Relaxed structures from a DFT study of Mg at the coincidence interface of Al(111) with Ti-terminated TiN(111)

They can include metastable forms and reference structures, such as a clean host or a free molecule. Learned potentials proposed many of the starting structures, and made any amorphous part.

A periodic cell (Al76MgN36Ti48), relaxed in r2SCAN with the first 37 atoms held:
161
Lattice="9.8873 2.4465 0 -7.0623 7.3394 0 0 0 23.5013" pbc="T T T"
N 0.51 1.651 18.989
N 8.289 2.084 19.009
N -2.309 2.472 18.959
N 5.453 2.889 18.996
N 2.589 3.69 18.996
N -0.232 4.516 18.959
N -3.041 5.292 18.959
N 4.726 5.708 18.989
N -5.85 6.094 19.009
N 1.867 6.548 19.009
N -0.931 7.368 18.989
N -3.736 8.148 18.996
Ti -0.648 2.906 20.138
Ti -3.495 3.637 20.138
Ti -1.439 5.737 20.138
Ti 3.514 6.868 20.136
Ti -6.95 7.361 20.136
Ti 0.68 7.838 20.136
Ti 4.964 1.277 20.159
Ti 2.175 2.038 20.159
Ti 7.121 3.331 20.173
Ti 4.229 4.073 20.159
Ti 1.371 4.913 20.173
Ti -4.187 6.482 20.173
Al 6.525 2.104 22.445
Al 3.789 2.462 22.415
Al 0.879 2.618 22.442
Al 5.379 4.905 22.442
Al 2.732 5.011 22.445
Al -1.953 7.204 22.442
Al -4.951 7.612 22.445
Al -1.913 2.465 22.463
Al -0.424 4.862 22.463
Al -3.245 4.953 22.463
Al 9.144 2.446 22.593
Al 1.126 7.108 22.593
Al 3.923 7.619 22.593
Al -0.471 1.646 1.291
Al 5.178 1.63 1.286
Al 2.366 1.675 1.283
Al -1.865 4.094 1.285
Al 0.997 4.098 1.265
Al 3.815 4.085 1.286
Al 6.598 4.06 1.271
Al -0.441 6.523 1.29
Al 2.434 6.528 1.343
Al -6.124 6.593 1.343
Al -3.3 6.569 1.268
Al 5.208 6.559 1.294
Al 0.924 8.939 1.344
Al 0.966 0.852 3.606
Al -0.445 3.276 3.571
Al 2.378 3.272 3.6
Al 5.184 3.279 3.599
Al 8.001 3.283 3.58
Al -4.68 5.747 3.58
Al -1.864 5.739 3.573
Al 0.968 5.71 3.583
Al 3.794 5.713 3.606
Al 6.601 5.724 3.572
Al -3.276 8.188 3.6
Al -0.473 8.172 3.604
Al 2.371 8.175 3.604
Al -1.875 2.465 5.869
Al 0.951 2.486 5.93
Al 6.58 2.469 5.904
Al 9.424 2.481 5.862
Al -3.288 4.919 5.87
Al -0.454 4.92 5.868
Al 2.379 4.899 5.905
Al 5.204 4.909 5.928
Al -4.688 7.384 5.904
Al -1.883 7.356 5.927
Al 0.946 7.357 5.863
Al 3.787 7.361 5.863
Al 3.779 2.472 5.959
Al -6.138 6.584 8.111
Al 2.419 6.552 8.11
Al 0.938 8.948 8.109
Al -0.508 1.608 8.189
Al 1.01 4.111 8.235
Al 6.588 4.052 8.231
Al -0.391 6.527 8.188
Al -3.321 6.586 8.236
Al 5.178 6.615 8.181
Al 5.179 1.6 8.279
Al 2.324 1.691 8.283
Mg -1.868 4.102 8.26
Al 3.832 4.119 8.276
Al 0.537 1.607 10.643
Al -2.3 2.48 10.645
Al 5.454 2.948 10.629
Al 2.541 3.673 10.629
Al -0.237 4.534 10.645
Al -3.04 5.298 10.649
Al 4.668 5.72 10.642
Al -0.895 7.429 10.644
Al -3.689 8.132 10.632
Al 8.313 2.113 10.669
Al -5.838 6.076 10.671
Al 1.84 6.564 10.669
Ti 4.249 4.1 12.85
Ti 0.03 0.022 12.87
Ti 4.969 1.259 12.851
Ti 2.148 2.057 12.851
Ti -0.68 2.876 12.869
Ti 7.082 3.293 12.861
Ti -3.517 3.693 12.868
Ti 1.431 4.914 12.861
Ti -1.389 5.742 12.868
Ti -4.21 6.55 12.862
Ti 3.546 6.953 12.87
Ti 0.729 7.782 12.869
N 1.676 0.428 14.03
N -1.151 1.245 14.026
N 6.615 1.661 14.03
N 3.789 2.47 14.029
N 0.968 3.281 14.026
N -1.861 4.101 14.021
N 5.902 4.508 14.026
N -4.689 4.915 14.026
N 3.077 5.321 14.03
N 0.259 6.144 14.026
N -2.565 6.961 14.027
N 2.377 8.178 14.032
Ti 3.319 0.836 15.241
Ti 0.498 1.652 15.241
Ti 8.267 2.064 15.244
Ti -2.328 2.467 15.24
Ti 5.438 2.878 15.241
Ti 2.61 3.692 15.241
Ti -0.214 4.51 15.241
Ti -3.04 5.32 15.241
Ti 4.728 5.727 15.241
Ti -5.862 6.133 15.244
Ti 1.902 6.549 15.244
Ti -0.919 7.366 15.242
N 0.029 0.017 16.511
N 4.968 1.249 16.511
N 2.146 2.055 16.511
N -0.679 2.873 16.5
N 7.088 3.286 16.506
N -3.512 3.686 16.5
N 4.255 4.095 16.511
N 1.43 4.914 16.506
N -1.392 5.733 16.5
N -4.213 6.539 16.507
N 3.549 6.947 16.511
N 0.728 7.774 16.511
Ti -1.146 1.237 17.78
Ti 6.62 1.662 17.777
Ti 3.789 2.464 17.778
Ti 0.968 3.275 17.775
Ti -1.861 4.094 17.765
Ti 5.903 4.502 17.775
Ti -4.694 4.904 17.78
Ti 3.068 5.316 17.777
Ti 0.257 6.143 17.78
Ti -2.566 6.953 17.775
Ti -5.384 7.753 17.778
Ti 2.377 8.172 17.784

A periodic cell (Al76MgN36Ti48), relaxed in r2SCAN with the first 37 atoms held:
161
Lattice="9.8873 2.4465 0 -7.0623 7.3394 0 0 0 23.5013" pbc="T T T"
N 0.51 1.651 18.989
N 8.289 2.084 19.009
N -2.309 2.472 18.959
N 5.453 2.889 18.996
N 2.589 3.69 18.996
N -0.232 4.516 18.959
N -3.041 5.292 18.959
N 4.726 5.708 18.989
N -5.85 6.094 19.009
N 1.867 6.548 19.009
N -0.931 7.368 18.989
N -3.736 8.148 18.996
Ti -0.648 2.906 20.138
Ti -3.495 3.637 20.138
Ti -1.439 5.737 20.138
Ti 3.514 6.868 20.136
Ti -6.95 7.361 20.136
Ti 0.68 7.838 20.136
Ti 4.964 1.277 20.159
Ti 2.175 2.038 20.159
Ti 7.121 3.331 20.173
Ti 4.229 4.073 20.159
Ti 1.371 4.913 20.173
Ti -4.187 6.482 20.173
Al 6.525 2.104 22.445
Al 3.789 2.462 22.415
Al 0.879 2.618 22.442
Al 5.379 4.905 22.442
Al 2.732 5.011 22.445
Al -1.953 7.204 22.442
Al -4.951 7.612 22.445
Al -1.913 2.465 22.463
Al -0.424 4.862 22.463
Al -3.245 4.953 22.463
Al 9.144 2.446 22.593
Al 1.126 7.108 22.593
Al 3.923 7.619 22.593
Al -0.48 1.623 1.295
Al 5.175 1.607 1.281
Al 2.361 1.652 1.285
Al 6.591 4.037 1.273
Al -1.873 4.071 1.286
Al 0.987 4.074 1.271
Al 3.806 4.06 1.284
Al -3.305 6.547 1.272
Al -0.445 6.501 1.291
Al 2.423 6.504 1.344
Al 5.2 6.535 1.295
Al -6.13 6.568 1.348
Al 0.923 8.918 1.344
Al 0.956 0.811 3.603
Al -0.457 3.239 3.568
Al 2.371 3.232 3.601
Al 5.175 3.237 3.596
Al 7.991 3.243 3.585
Al -4.687 5.701 3.586
Al -1.873 5.696 3.577
Al 0.96 5.668 3.593
Al 3.783 5.669 3.607
Al 6.593 5.683 3.572
Al -3.282 8.147 3.597
Al -0.477 8.134 3.605
Al 2.362 8.132 3.61
Al -1.889 2.413 5.882
Al 0.944 2.415 5.91
Al 6.568 2.411 5.914
Al 9.412 2.437 5.863
Al -0.478 4.838 5.873
Al 2.357 4.843 5.92
Al 5.185 4.848 5.915
Al -3.278 4.857 5.889
Al -4.7 7.323 5.892
Al -1.894 7.301 5.915
Al 0.946 7.302 5.875
Al 3.793 7.301 5.867
Al 3.766 2.414 5.958
Al -6.139 6.514 8.102
Al 2.457 6.476 8.125
Al 0.939 8.904 8.117
Al -0.53 1.562 8.193
Al -1.893 3.983 8.238
Al 0.988 3.963 8.233
Al 6.584 4.016 8.226
Al -3.345 6.507 8.208
Al 5.225 6.529 8.175
Al 5.165 1.534 8.308
Al 2.316 1.6 8.264
Al 3.83 4.047 8.277
Mg -0.418 6.39 8.264
Al 0.543 1.629 10.643
Al -2.301 2.501 10.621
Al 5.432 2.974 10.63
Al 2.539 3.681 10.638
Al -0.237 4.515 10.633
Al -3.007 5.287 10.61
Al 4.65 5.731 10.646
Al -3.696 8.135 10.634
Al 8.33 2.139 10.661
Al -5.837 6.089 10.671
Al 1.808 6.571 10.67
Al -0.905 7.512 10.694
Ti 0.031 0.034 12.87
Ti 4.963 1.272 12.866
Ti 2.146 2.066 12.857
Ti -0.683 2.886 12.859
Ti 7.081 3.299 12.855
Ti -3.515 3.703 12.854
Ti 4.25 4.11 12.857
Ti 1.432 4.923 12.869
Ti -1.387 5.752 12.861
Ti -4.208 6.556 12.857
Ti 3.544 6.962 12.866
Ti 0.731 7.794 12.881
N 1.677 0.433 14.03
N -1.152 1.254 14.023
N 6.614 1.67 14.034
N 3.786 2.48 14.035
N 0.966 3.288 14.026
N -1.862 4.11 14.016
N 5.903 4.516 14.023
N -4.689 4.921 14.022
N 3.078 5.329 14.031
N 0.258 6.152 14.028
N -2.564 6.966 14.027
N 2.379 8.188 14.033
Ti 3.318 0.841 15.244
Ti 0.497 1.659 15.241
Ti 8.267 2.07 15.245
Ti -2.329 2.474 15.235
Ti 5.439 2.884 15.243
Ti 2.61 3.698 15.244
Ti -0.215 4.516 15.239
Ti -3.04 5.326 15.237
Ti 4.729 5.734 15.239
Ti -5.863 6.139 15.242
Ti 1.903 6.555 15.246
Ti -0.92 7.37 15.244
N 0.03 0.021 16.511
N 4.968 1.253 16.512
N 2.145 2.059 16.512
N -0.68 2.877 16.499
N 7.088 3.29 16.507
N -3.511 3.69 16.498
N 4.255 4.1 16.512
N 1.429 4.918 16.507
N -1.392 5.736 16.5
N -4.212 6.542 16.507
N 3.549 6.951 16.511
N 0.728 7.778 16.512
Ti 1.679 0.415 17.778
Ti -1.146 1.239 17.78
Ti 6.62 1.664 17.778
Ti 3.789 2.465 17.779
Ti 0.967 3.277 17.775
Ti -1.861 4.096 17.763
Ti 5.903 4.504 17.774
Ti -4.693 4.906 17.779
Ti 3.069 5.318 17.778
Ti 0.257 6.144 17.781
Ti -2.565 6.954 17.775
Ti 2.377 8.174 17.784

A periodic cell (Al76MgN36Ti48), relaxed in r2SCAN with the first 37 atoms held:
161
Lattice="9.8873 2.4465 0 -7.0623 7.3394 0 0 0 23.5013" pbc="T T T"
N 0.51 1.651 18.989
N 8.289 2.084 19.009
N -2.309 2.472 18.959
N 5.453 2.889 18.996
N 2.589 3.69 18.996
N -0.232 4.516 18.959
N -3.041 5.292 18.959
N 4.726 5.708 18.989
N -5.85 6.094 19.009
N 1.867 6.548 19.009
N -0.931 7.368 18.989
N -3.736 8.148 18.996
Ti -0.648 2.906 20.138
Ti -3.495 3.637 20.138
Ti -1.439 5.737 20.138
Ti 3.514 6.868 20.136
Ti -6.95 7.361 20.136
Ti 0.68 7.838 20.136
Ti 4.964 1.277 20.159
Ti 2.175 2.038 20.159
Ti 7.121 3.331 20.173
Ti 4.229 4.073 20.159
Ti 1.371 4.913 20.173
Ti -4.187 6.482 20.173
Al 6.525 2.104 22.445
Al 3.789 2.462 22.415
Al 0.879 2.618 22.442
Al 5.379 4.905 22.442
Al 2.732 5.011 22.445
Al -1.953 7.204 22.442
Al -4.951 7.612 22.445
Al -1.913 2.465 22.463
Al -0.424 4.862 22.463
Al -3.245 4.953 22.463
Al 9.144 2.446 22.593
Al 1.126 7.108 22.593
Al 3.923 7.619 22.593
Al 5.224 1.645 1.288
Al -0.427 1.655 1.292
Al 2.411 1.687 1.282
Al -1.823 4.1 1.287
Al 1.04 4.11 1.264
Al 3.857 4.1 1.283
Al 6.64 4.073 1.275
Al -0.397 6.535 1.295
Al 2.472 6.545 1.341
Al -6.077 6.603 1.346
Al -3.253 6.578 1.278
Al 5.248 6.568 1.296
Al 0.973 8.955 1.352
Al 1.044 0.876 3.602
Al -0.376 3.3 3.571
Al 2.456 3.301 3.594
Al 5.26 3.302 3.594
Al 8.077 3.307 3.589
Al 1.037 5.728 3.592
Al 3.868 5.736 3.606
Al 6.673 5.744 3.573
Al -4.603 5.764 3.585
Al -1.79 5.753 3.574
Al -3.193 8.21 3.592
Al -0.393 8.189 3.611
Al 2.448 8.196 3.616
Al -1.774 2.515 5.88
Al 1.059 2.508 5.908
Al 3.883 2.497 5.945
Al 6.677 2.507 5.892
Al 9.528 2.516 5.87
Al -3.154 4.949 5.881
Al -0.354 4.943 5.898
Al 2.481 4.927 5.916
Al 5.296 4.945 5.927
Al -4.569 7.415 5.886
Al -1.772 7.388 5.909
Al 1.052 7.379 5.885
Al 3.921 7.399 5.876
Al -5.956 6.678 8.102
Al 1.047 9.018 8.095
Al -0.409 1.698 8.171
Al 1.087 4.114 8.238
Al 6.72 4.111 8.203
Al -0.278 6.532 8.222
Al -3.134 6.613 8.218
Mg 2.632 6.607 8.232
Al 5.43 6.637 8.202
Al 5.316 1.621 8.265
Al 2.449 1.725 8.263
Al -1.735 4.139 8.252
Al 3.97 4.091 8.289
Al 0.533 1.592 10.65
Al -2.29 2.501 10.623
Al 5.459 2.955 10.628
Al 2.537 3.671 10.623
Al -0.263 4.503 10.626
Al -3.048 5.285 10.615
Al 4.619 5.73 10.622
Al -0.945 7.425 10.65
Al -3.706 8.113 10.63
Al 8.279 2.089 10.68
Al 1.727 6.543 10.739
Al 3.984 8.513 10.662
Ti -3.533 3.689 12.848
Ti 4.236 4.098 12.847
Ti 0.012 0.016 12.871
Ti 4.951 1.258 12.856
Ti 2.134 2.052 12.853
Ti -0.695 2.869 12.863
Ti 7.068 3.291 12.861
Ti 1.416 4.903 12.876
Ti -1.403 5.735 12.856
Ti -4.229 6.542 12.855
Ti 3.526 6.947 12.876
Ti 0.706 7.78 12.891
N 1.663 0.423 14.028
N -1.164 1.242 14.027
N 6.598 1.663 14.035
N 3.776 2.468 14.029
N 0.953 3.272 14.029
N -1.876 4.097 14.014
N 5.89 4.506 14.022
N -4.702 4.909 14.022
N 3.064 5.316 14.035
N 0.244 6.137 14.032
N -2.579 6.955 14.021
N 2.363 8.174 14.038
Ti 3.308 0.832 15.24
Ti 0.487 1.649 15.241
Ti 8.256 2.062 15.248
Ti -2.339 2.465 15.236
Ti 5.428 2.876 15.241
Ti 2.601 3.687 15.243
Ti -0.226 4.507 15.241
Ti -3.051 5.317 15.234
Ti 4.719 5.724 15.239
Ti -5.872 6.131 15.244
Ti -0.933 7.361 15.244
Ti 1.893 6.545 15.25
N 0.023 0.015 16.512
N 4.96 1.247 16.511
N 2.139 2.052 16.512
N -0.687 2.871 16.5
N 7.081 3.286 16.507
N -3.518 3.685 16.498
N 4.248 4.095 16.511
N 1.423 4.911 16.508
N -1.4 5.73 16.499
N -4.219 6.536 16.506
N 3.543 6.945 16.512
N 0.72 7.772 16.513
Ti -1.149 1.237 17.78
Ti 6.617 1.661 17.778
Ti 3.787 2.463 17.778
Ti 0.965 3.274 17.775
Ti -1.864 4.094 17.763
Ti 5.9 4.501 17.774
Ti -4.696 4.903 17.779
Ti 3.066 5.315 17.778
Ti 0.254 6.142 17.781
Ti -2.569 6.952 17.774
Ti -5.387 7.752 17.777
Ti 2.374 8.171 17.785

A periodic cell (Al76MgN36Ti48), relaxed in r2SCAN with the first 37 atoms held:
161
Lattice="9.8873 2.4465 0 -7.0623 7.3394 0 0 0 23.5013" pbc="T T T"
N 0.51 1.651 18.989
N 8.289 2.084 19.009
N -2.309 2.472 18.959
N 5.453 2.889 18.996
N 2.589 3.69 18.996
N -0.232 4.516 18.959
N -3.041 5.292 18.959
N 4.726 5.708 18.989
N -5.85 6.094 19.009
N 1.867 6.548 19.009
N -0.931 7.368 18.989
N -3.736 8.148 18.996
Ti -0.648 2.906 20.138
Ti -3.495 3.637 20.138
Ti -1.439 5.737 20.138
Ti 3.514 6.868 20.136
Ti -6.95 7.361 20.136
Ti 0.68 7.838 20.136
Ti 4.964 1.277 20.159
Ti 2.175 2.038 20.159
Ti 7.121 3.331 20.173
Ti 4.229 4.073 20.159
Ti 1.371 4.913 20.173
Ti -4.187 6.482 20.173
Al 6.525 2.104 22.445
Al 3.789 2.462 22.415
Al 0.879 2.618 22.442
Al 5.379 4.905 22.442
Al 2.732 5.011 22.445
Al -1.953 7.204 22.442
Al -4.951 7.612 22.445
Al -1.913 2.465 22.463
Al -0.424 4.862 22.463
Al -3.245 4.953 22.463
Al 9.144 2.446 22.593
Al 1.126 7.108 22.593
Al 3.923 7.619 22.593
Al 5.172 1.643 1.285
Al -0.477 1.658 1.287
Al 2.359 1.689 1.28
Al -1.869 4.106 1.284
Al 0.993 4.111 1.267
Al 3.811 4.099 1.284
Al 6.594 4.076 1.276
Al -0.447 6.536 1.29
Al 2.427 6.544 1.342
Al -6.131 6.603 1.344
Al -3.308 6.581 1.266
Al 5.206 6.571 1.296
Al 0.92 8.954 1.347
Al 0.958 0.868 3.599
Al -0.455 3.296 3.564
Al 2.373 3.295 3.592
Al 5.179 3.3 3.597
Al 7.993 3.303 3.586
Al 0.961 5.735 3.583
Al 3.794 5.741 3.597
Al 6.602 5.745 3.572
Al -4.687 5.765 3.584
Al -1.877 5.759 3.564
Al -3.283 8.21 3.594
Al -0.481 8.191 3.606
Al 2.363 8.198 3.614
Al -0.481 4.939 5.838
Al -1.882 2.505 5.883
Al 0.947 2.495 5.893
Al 6.572 2.497 5.904
Al 9.411 2.522 5.881
Al -3.296 4.948 5.877
Al 2.383 4.939 5.877
Al 5.192 4.941 5.915
Al -4.698 7.409 5.91
Al -1.895 7.388 5.911
Al 0.932 7.379 5.873
Al 3.784 7.397 5.879
Al 3.77 2.499 5.954
Al 1.008 4.13 8.094
Al -6.162 6.645 8.131
Al 2.403 6.583 8.117
Al 0.915 8.988 8.117
Al -0.541 1.732 8.217
Al -1.92 4.136 8.178
Al 6.572 4.116 8.211
Al -0.444 6.516 8.165
Al -3.319 6.609 8.223
Al 5.199 6.652 8.197
Al 5.171 1.627 8.27
Al 2.313 1.728 8.285
Al 3.831 4.155 8.263
Mg -0.257 4.537 10.504
Al 0.548 1.558 10.65
Al -2.317 2.474 10.616
Al 5.458 2.957 10.626
Al 2.556 3.67 10.617
Al -3.067 5.286 10.618
Al 4.671 5.715 10.648
Al -0.892 7.457 10.637
Al -3.682 8.127 10.628
Al 8.311 2.103 10.679
Al 1.874 6.573 10.685
Al 4.052 8.509 10.673
Ti 2.147 2.057 12.848
Ti 0.029 0.011 12.876
Ti 4.966 1.264 12.853
Ti -0.683 2.859 12.876
Ti 7.079 3.284 12.863
Ti -3.51 3.693 12.853
Ti 4.257 4.098 12.854
Ti 1.446 4.912 12.873
Ti -1.401 5.75 12.876
Ti -4.216 6.552 12.863
Ti 3.556 6.954 12.877
Ti 0.728 7.773 12.869
N 1.676 0.427 14.033
N -1.151 1.243 14.025
N 6.616 1.658 14.032
N 3.788 2.468 14.032
N 0.968 3.276 14.023
N -1.861 4.099 14.016
N 5.904 4.508 14.026
N -4.684 4.912 14.028
N 3.078 5.318 14.03
N 0.259 6.14 14.023
N -2.565 6.959 14.024
N 2.376 8.174 14.037
Ti 3.321 0.833 15.242
Ti 0.498 1.651 15.243
Ti 8.267 2.063 15.245
Ti -2.328 2.467 15.239
Ti 5.439 2.876 15.242
Ti 2.61 3.69 15.242
Ti -0.213 4.508 15.235
Ti -3.039 5.317 15.239
Ti 4.727 5.725 15.241
Ti -5.862 6.132 15.247
Ti 1.901 6.547 15.246
Ti -0.918 7.363 15.243
N 0.03 0.016 16.513
N 4.968 1.248 16.512
N 2.146 2.054 16.512
N -0.679 2.873 16.5
N 7.088 3.285 16.508
N -3.511 3.685 16.5
N 4.256 4.094 16.512
N 1.43 4.912 16.507
N -1.391 5.731 16.5
N -4.212 6.538 16.508
N 3.55 6.946 16.513
N 0.728 7.772 16.513
Ti -1.146 1.236 17.781
Ti 6.62 1.661 17.777
Ti 3.789 2.464 17.778
Ti 0.967 3.275 17.775
Ti -1.86 4.094 17.763
Ti 5.904 4.501 17.774
Ti -4.692 4.904 17.779
Ti 3.069 5.316 17.778
Ti 0.257 6.141 17.78
Ti -2.566 6.953 17.775
Ti -5.384 7.753 17.777
Ti 2.377 8.171 17.784

A periodic cell (Al76MgN36Ti48), relaxed in r2SCAN with the first 37 atoms held:
161
Lattice="9.8873 2.4465 0 -7.0623 7.3394 0 0 0 23.5013" pbc="T T T"
N 0.51 1.651 18.989
N 8.289 2.084 19.009
N -2.309 2.472 18.959
N 5.453 2.889 18.996
N 2.589 3.69 18.996
N -0.232 4.516 18.959
N -3.041 5.292 18.959
N 4.726 5.708 18.989
N -5.85 6.094 19.009
N 1.867 6.548 19.009
N -0.931 7.368 18.989
N -3.736 8.148 18.996
Ti -0.648 2.906 20.138
Ti -3.495 3.637 20.138
Ti -1.439 5.737 20.138
Ti 3.514 6.868 20.136
Ti -6.95 7.361 20.136
Ti 0.68 7.838 20.136
Ti 4.964 1.277 20.159
Ti 2.175 2.038 20.159
Ti 7.121 3.331 20.173
Ti 4.229 4.073 20.159
Ti 1.371 4.913 20.173
Ti -4.187 6.482 20.173
Al 6.525 2.104 22.445
Al 3.789 2.462 22.415
Al 0.879 2.618 22.442
Al 5.379 4.905 22.442
Al 2.732 5.011 22.445
Al -1.953 7.204 22.442
Al -4.951 7.612 22.445
Al -1.913 2.465 22.463
Al -0.424 4.862 22.463
Al -3.245 4.953 22.463
Al 9.144 2.446 22.593
Al 1.126 7.108 22.593
Al 3.923 7.619 22.593
Al 5.174 1.644 1.282
Al -0.474 1.653 1.293
Al 2.364 1.682 1.28
Al -1.864 4.104 1.287
Al 0.996 4.107 1.261
Al 3.814 4.095 1.283
Al 6.596 4.072 1.278
Al -0.444 6.537 1.288
Al 2.431 6.54 1.344
Al -6.124 6.601 1.341
Al -3.297 6.579 1.269
Al 5.21 6.566 1.293
Al 0.923 8.954 1.342
Al 0.965 0.864 3.609
Al -0.448 3.29 3.575
Al 2.381 3.275 3.578
Al 5.185 3.296 3.599
Al 8.001 3.299 3.591
Al -1.86 5.749 3.575
Al 0.961 5.723 3.577
Al 3.801 5.726 3.592
Al 6.609 5.74 3.577
Al -4.664 5.768 3.57
Al -3.275 8.203 3.596
Al -0.485 8.192 3.591
Al 2.373 8.196 3.599
Al 2.376 4.888 5.839
Al 0.921 7.385 5.815
Al 3.833 7.401 5.818
Al -1.872 2.499 5.898
Al 0.954 2.497 5.923
Al 6.585 2.5 5.91
Al 9.42 2.503 5.88
Al -3.262 4.935 5.894
Al -0.457 4.928 5.892
Al 5.198 4.936 5.922
Al -4.683 7.407 5.908
Al -1.886 7.384 5.911
Al 3.784 2.492 5.96
Al 2.424 6.566 7.893
Al -6.137 6.6 8.123
Al 0.942 8.943 8.126
Al -0.523 1.676 8.203
Al 6.589 4.109 8.226
Al 0.999 4.159 8.246
Al -0.423 6.523 8.178
Al -3.295 6.595 8.231
Al 5.212 6.639 8.201
Al 5.184 1.629 8.265
Al 2.319 1.723 8.283
Al -1.866 4.128 8.257
Al 3.825 4.165 8.283
Mg 1.816 6.559 10.498
Al -2.295 2.497 10.627
Al 5.458 2.953 10.628
Al 2.547 3.63 10.633
Al -0.289 4.492 10.634
Al -3.026 5.282 10.63
Al -0.94 7.435 10.646
Al -3.694 8.124 10.63
Al 0.533 1.596 10.652
Al 8.295 2.145 10.68
Al 4.713 5.717 10.659
Al -5.805 6.083 10.678
Ti 0.027 0.017 12.872
Ti 4.96 1.263 12.855
Ti 2.146 2.047 12.858
Ti -0.685 2.867 12.867
Ti 7.076 3.298 12.866
Ti -3.508 3.692 12.866
Ti 4.246 4.1 12.85
Ti 1.426 4.896 12.875
Ti -1.386 5.74 12.857
Ti -4.203 6.551 12.866
Ti 3.558 6.952 12.878
Ti 0.716 7.789 12.885
N 1.675 0.423 14.035
N -1.152 1.242 14.03
N 6.614 1.659 14.029
N 3.787 2.469 14.035
N 0.966 3.279 14.026
N -1.859 4.101 14.023
N 5.899 4.508 14.029
N -4.691 4.912 14.024
N 3.076 5.318 14.027
N 0.256 6.141 14.023
N -2.563 6.959 14.029
N 2.376 8.177 14.029
Ti 3.318 0.835 15.245
Ti 0.497 1.653 15.243
Ti 8.267 2.061 15.246
Ti -2.329 2.466 15.242
Ti 5.44 2.874 15.243
Ti 2.61 3.692 15.244
Ti -0.214 4.511 15.24
Ti -3.042 5.318 15.24
Ti 4.726 5.726 15.242
Ti -5.865 6.132 15.245
Ti 1.902 6.547 15.239
Ti -0.92 7.362 15.242
N 0.029 0.016 16.513
N 4.967 1.248 16.512
N 2.145 2.053 16.513
N -0.68 2.872 16.501
N 7.087 3.286 16.509
N -3.512 3.685 16.501
N 4.254 4.095 16.512
N 1.43 4.913 16.508
N -1.392 5.732 16.501
N -4.213 6.538 16.508
N 3.548 6.946 16.512
N 0.728 7.772 16.512
Ti -1.147 1.236 17.78
Ti 6.62 1.662 17.778
Ti 3.788 2.464 17.778
Ti 0.967 3.274 17.775
Ti -1.86 4.094 17.764
Ti 5.903 4.502 17.775
Ti -4.693 4.904 17.78
Ti 3.068 5.316 17.778
Ti 0.257 6.142 17.78
Ti -2.565 6.953 17.775
Ti -5.384 7.752 17.778
Ti 2.376 8.171 17.785
